Relaxed structures: F-43m ZnTe(110) on P2/c InNbO4(110)

3 cells of ZnTe(110) on 2 of InNbO4(110), with [1-1-2] along [1-10]; the film is strained by +1.4% and −2.4% in the plane and +0.5% along its normal. The learned potential PET-MAD placed the film on the substrate, for up to three pairs of terminations. DFT then relaxed up to 6 Å on each side of the interface, with the rest of the substrate held and the rest of the film rigid, and the same atoms of each slab alone.

The interface (20 In, 20 Nb, 80 O, 27 Te and 27 Zn atoms), relaxed in r2SCAN+rVV10:
174
Lattice="-0.0866 7.5468 0 -10.2926 0 0 0 0 51.2" pbc="T T F"
O -9.011 1.048 6.612
O -3.864 1.048 6.612
O -8.536 4.556 6.669
O -3.389 4.556 6.669
In -8.753 6.582 7.241
In -3.607 6.582 7.241
Nb -9.021 2.817 7.321
Nb -3.875 2.817 7.321
O -5.59 3.191 7.724
O -0.444 3.191 7.724
O -6.895 7.212 7.864
O -1.748 7.212 7.864
O -8.146 2.551 8.953
O -3 2.551 8.953
O -9.767 6.237 9.043
O -4.621 6.237 9.043
Nb -6.291 7.186 9.586
Nb -1.145 7.186 9.586
In -6.312 3.42 9.661
In -1.166 3.42 9.661
O -5.476 1.367 9.843
O -0.329 1.367 9.843
O -7.24 5.285 9.868
O -2.094 5.285 9.868
O -7.852 0.002 10.658
O -2.705 0.002 10.658
O -9.665 3.933 10.724
O -4.519 3.933 10.724
In -8.863 1.82 10.949
In -3.717 1.82 10.949
Nb -8.872 5.631 10.934
Nb -3.726 5.631 10.934
O -5.344 6.615 11.453
O -0.197 6.615 11.453
O -7.101 2.847 11.617
O -1.954 2.847 11.617
O -8.119 5.521 12.656
O -2.973 5.521 12.656
O -9.83 1.754 12.809
O -4.684 1.754 12.809
Nb -6.303 2.767 13.325
Nb -1.157 2.767 13.325
In -6.346 6.555 13.312
In -1.2 6.555 13.312
O -5.546 4.478 13.531
O -0.4 4.478 13.531
O -7.257 0.854 13.564
O -2.11 0.854 13.564
O -7.922 3.097 14.412
O -2.776 3.097 14.412
O -9.719 7.02 14.445
O -4.573 7.02 14.445
Nb -8.876 1.184 14.651
Nb -3.73 1.184 14.651
In -8.919 4.943 14.664
In -3.773 4.943 14.664
O -5.349 2.197 15.166
O -0.203 2.197 15.166
O -7.146 5.977 15.319
O -2 5.977 15.319
O -8.119 1.089 16.372
O -2.973 1.089 16.372
O -9.916 4.869 16.525
O -4.77 4.869 16.525
In -6.346 2.123 17.027
In -1.2 2.123 17.027
Nb -6.389 5.882 17.04
Nb -1.243 5.882 17.04
O -5.546 0.046 17.246
O -0.4 0.046 17.246
O -7.343 3.969 17.279
O -2.197 3.969 17.279
O -8.009 6.212 18.127
O -2.863 6.212 18.127
O -9.719 2.589 18.161
O -4.573 2.589 18.161
In -8.919 0.511 18.379
In -3.773 0.511 18.379
Nb -8.963 4.299 18.367
Nb -3.816 4.299 18.367
O -5.436 5.312 18.882
O -0.29 5.312 18.882
O -7.146 1.545 19.035
O -2 1.545 19.035
O -8.181 4.2 20.066
O -3.038 4.218 20.086
O -9.918 0.448 20.238
O -4.757 0.443 20.263
Nb -1.223 1.428 20.747
In -6.413 5.24 20.745
In -1.267 5.247 20.747
Nb -6.401 1.422 20.756
O -5.617 3.126 20.97
O -0.495 3.161 20.958
O -7.426 7.079 20.978
O -2.258 7.071 21.047
O -8.01 1.78 21.839
O -9.81 5.718 21.846
O -2.824 1.762 21.882
O -4.658 5.676 21.917
In -8.998 3.634 22.034
In -3.812 3.604 22.04
Nb -9.013 7.402 22.147
Nb -3.903 7.4 22.128
O -0.249 0.907 22.637
O -5.483 0.81 22.656
O -7.232 4.645 22.678
O -2.069 4.612 22.81
O -8.231 7.264 23.79
O -4.623 3.534 23.94
O -9.869 3.808 23.921
O -3.293 7.402 23.856
Nb -6.348 4.049 24.243
In -1.38 0.692 24.378
Nb -1.158 4.493 24.416
In -6.428 0.597 24.508
O -0.763 6.288 24.746
O -7.178 2.513 24.772
O -1.747 2.584 25.167
O -6.319 5.354 25.54
Te -2.763 5.245 27.041
Te -9.351 2.988 27.105
Te -5.901 0.436 27.232
Zn -1.67 2.856 27.16
Zn -5.352 5.425 27.19
Zn -8.446 0.703 27.713
Te -2.546 1.508 29.234
Zn -1.918 6.497 29.172
Te -9.581 6.549 29.323
Zn -5.1 1.808 29.413
Zn -8.713 4.033 29.356
Te -6.103 4.183 29.357
Te -6.029 0.357 31.422
Zn -1.818 2.812 31.424
Te -2.633 5.331 31.439
Zn -8.66 0.313 31.456
Te -9.504 2.808 31.509
Zn -5.235 5.41 31.495
Zn -5.221 1.586 33.616
Te -2.609 1.575 33.616
Zn -8.681 4.101 33.616
Te -6.069 4.09 33.616
Te -9.528 6.606 33.616
Zn -1.848 6.617 33.616
Zn -8.637 0.328 35.778
Te -6.025 0.317 35.778
Te -9.485 2.833 35.778
Zn -1.804 2.844 35.778
Te -2.652 5.348 35.778
Zn -5.264 5.359 35.778
Zn -5.221 1.586 37.941
Te -2.609 1.575 37.941
Zn -8.681 4.101 37.941
Te -6.069 4.09 37.941
Te -9.528 6.606 37.941
Zn -1.848 6.617 37.941
Zn -8.627 0.336 40.072
Te -6.01 0.328 40.116
Te -9.47 2.843 40.116
Zn -1.794 2.851 40.072
Zn -5.254 5.367 40.072
Te -2.637 5.359 40.116
Te -2.604 1.566 42.227
Te -6.064 4.081 42.227
Te -9.524 6.597 42.227
Zn -5.223 1.566 42.338
Zn -8.683 4.082 42.338
Zn -1.85 6.597 42.338
Zn -8.371 0.719 43.876
Zn -1.538 3.234 43.876
Zn -4.998 5.75 43.876
Te -5.924 0.453 44.611
Te -9.384 2.969 44.611
Te -2.551 5.484 44.611

The strained slab of F-43m ZnTe(110) alone (27 Te and 27 Zn atoms), relaxed in r2SCAN+rVV10:
54
Lattice="-0.0866 7.5468 0 -10.2926 0 0 0 0 30.72" pbc="T T F"
Te -5.939 0.45 6.527
Te -9.398 2.965 6.527
Te -2.566 5.48 6.527
Zn -8.385 0.717 7.265
Zn -1.551 3.233 7.264
Zn -5.012 5.749 7.265
Zn -5.23 1.562 8.798
Zn -8.69 4.077 8.8
Zn -1.857 6.593 8.799
Te -2.612 1.562 8.915
Te -6.072 4.077 8.915
Te -9.531 6.592 8.915
Te -6.013 0.321 11.019
Te -9.473 2.835 11.021
Te -2.64 5.352 11.02
Zn -8.628 0.327 11.067
Zn -1.795 2.844 11.068
Zn -5.255 5.36 11.068
Zn -5.223 1.573 13.198
Te -2.611 1.563 13.198
Zn -8.683 4.089 13.198
Te -6.071 4.078 13.198
Te -9.53 6.594 13.198
Zn -1.85 6.605 13.198
Zn -8.639 0.316 15.36
Te -6.027 0.305 15.36
Te -9.487 2.82 15.36
Zn -1.807 2.831 15.36
Zn -5.266 5.347 15.36
Te -2.654 5.336 15.36
Zn -5.223 1.573 17.523
Te -2.611 1.563 17.523
Zn -8.683 4.089 17.523
Te -6.071 4.078 17.523
Te -9.53 6.594 17.523
Zn -1.85 6.605 17.523
Zn -8.629 0.324 19.654
Te -6.013 0.315 19.698
Te -9.472 2.831 19.698
Zn -1.796 2.839 19.654
Te -2.639 5.346 19.698
Zn -5.256 5.355 19.654
Te -2.607 1.554 21.809
Te -6.066 4.069 21.809
Te -9.526 6.585 21.809
Zn -5.225 1.554 21.919
Zn -8.685 4.069 21.919
Zn -1.852 6.585 21.919
Zn -8.373 0.706 23.458
Zn -1.54 3.222 23.458
Zn -5 5.738 23.458
Te -5.926 0.441 24.193
Te -9.386 2.956 24.193
Te -2.553 5.472 24.193
